Relaxed structures: Ag4Fe2Sn2Se7S

Hydrostatic pressure was applied to Ag4Fe2Sn2Se7S. The atoms and the lattice relaxed at each pressure.

Ag4Fe2Sn2Se7S (Pm), spin-polarized, relaxed in r2SCAN (VASP):
{"group": "Pm", "cell": {"a": 6.883, "b": 8.192, "c": 7.332, "beta": 90.43}, "sites": [["Ag", "2c", 0.5001, 0.2505, 0.827], ["Ag", "2c", 0.9942, 0.2339, 0.1804], ["Fe", "1a", 0.496, 0, 0.3368], ["Fe", "1b", 0.9806, 0.5, 0.6608], ["S", "1a", 0.833, 0, 0.3491], ["Se", "1a", 0.3601, 0, 0.6385], ["Se", "1b", 0.3344, 0.5, 0.6584], ["Se", "1b", 0.8604, 0.5, 0.3511], ["Se", "2c", 0.3777, 0.2386, 0.1685], ["Se", "2c", 0.8808, 0.2571, 0.8306], ["Sn", "1a", 0.986, 0, 0.6525], ["Sn", "1b", 0.4859, 0.5, 0.3396]]}

Ag4Fe2Sn2Se7S (Pm), at 2 GPa, spin-polarized, relaxed in r2SCAN (VASP):
{"group": "Pm", "cell": {"a": 6.819, "b": 8.078, "c": 7.241, "beta": 90.53}, "sites": [["Ag", "2c", 0.5035, 0.2516, 0.823], ["Ag", "2c", 0.9963, 0.2311, 0.1852], ["Fe", "1a", 0.4929, 0, 0.3346], ["Fe", "1b", 0.9788, 0.5, 0.6617], ["S", "1a", 0.8291, 0, 0.3518], ["Se", "1a", 0.3598, 0, 0.6377], ["Se", "1b", 0.3322, 0.5, 0.6566], ["Se", "1b", 0.8607, 0.5, 0.3503], ["Se", "2c", 0.377, 0.2381, 0.1633], ["Se", "2c", 0.8819, 0.2585, 0.8358], ["Sn", "1a", 0.9853, 0, 0.6558], ["Sn", "1b", 0.4854, 0.5, 0.337]]}

Ag4Fe2Sn2Se7S (Pm), at 2 GPa, spin-polarized, relaxed in PBEsol (VASP):
{"group": "Pm", "cell": {"a": 6.712, "b": 7.999, "c": 7.142, "beta": 90.31}, "sites": [["Ag", "2c", 0.5023, 0.2551, 0.8167], ["Ag", "2c", 0.996, 0.2302, 0.1906], ["Fe", "1a", 0.4942, 0, 0.3284], ["Fe", "1b", 0.9743, 0.5, 0.6682], ["S", "1a", 0.824, 0, 0.3489], ["Se", "1a", 0.3732, 0, 0.6325], ["Se", "1b", 0.3224, 0.5, 0.6579], ["Se", "1b", 0.8721, 0.5, 0.3562], ["Se", "2c", 0.3757, 0.2298, 0.1564], ["Se", "2c", 0.8802, 0.2662, 0.8443], ["Sn", "1a", 0.9869, 0, 0.6608], ["Sn", "1b", 0.4861, 0.5, 0.3308]]}

Ag4Fe2Sn2Se7S (Pm), at 4 GPa, spin-polarized, relaxed in r2SCAN (VASP):
{"group": "Pm", "cell": {"a": 6.762, "b": 7.967, "c": 7.164, "beta": 90.52}, "sites": [["Ag", "2c", 0.0011, 0.226, 0.1944], ["Ag", "2c", 0.5084, 0.255, 0.814], ["Fe", "1a", 0.488, 0, 0.3306], ["Fe", "1b", 0.9733, 0.5, 0.6639], ["S", "1a", 0.823, 0, 0.3586], ["Se", "1a", 0.3591, 0, 0.6359], ["Se", "1b", 0.3264, 0.5, 0.6512], ["Se", "1b", 0.8606, 0.5, 0.3501], ["Se", "2c", 0.3778, 0.2378, 0.1546], ["Se", "2c", 0.8838, 0.2597, 0.8448], ["Sn", "1a", 0.9845, 0, 0.662], ["Sn", "1b", 0.4848, 0.5, 0.3322]]}

Ag4Fe2Sn2Se7S (Pm), at 4 GPa, spin-polarized, relaxed in PBEsol (VASP) (doubtful: this method may have relaxed the cell to another structure than the given one):
{"group": "Pm", "cell": {"a": 6.539, "b": 7.696, "c": 7.114, "beta": 90.35}, "sites": [["Ag", "2c", 0.47, 0.3007, 0.7694], ["Ag", "2c", 0.9763, 0.2111, 0.2314], ["Fe", "1a", 0.5283, 0, 0.3223], ["Fe", "1b", 0.0792, 0.5, 0.6867], ["S", "1a", 0.1967, 0, 0.3817], ["Se", "1a", 0.6176, 0, 0.6379], ["Se", "1b", 0.1388, 0.5, 0.3641], ["Se", "1b", 0.7254, 0.5, 0.6177], ["Se", "2c", 0.1113, 0.2622, 0.8844], ["Se", "2c", 0.6116, 0.2257, 0.1172], ["Sn", "1a", 0.0088, 0, 0.6809], ["Sn", "1b", 0.5252, 0.5, 0.304]]}
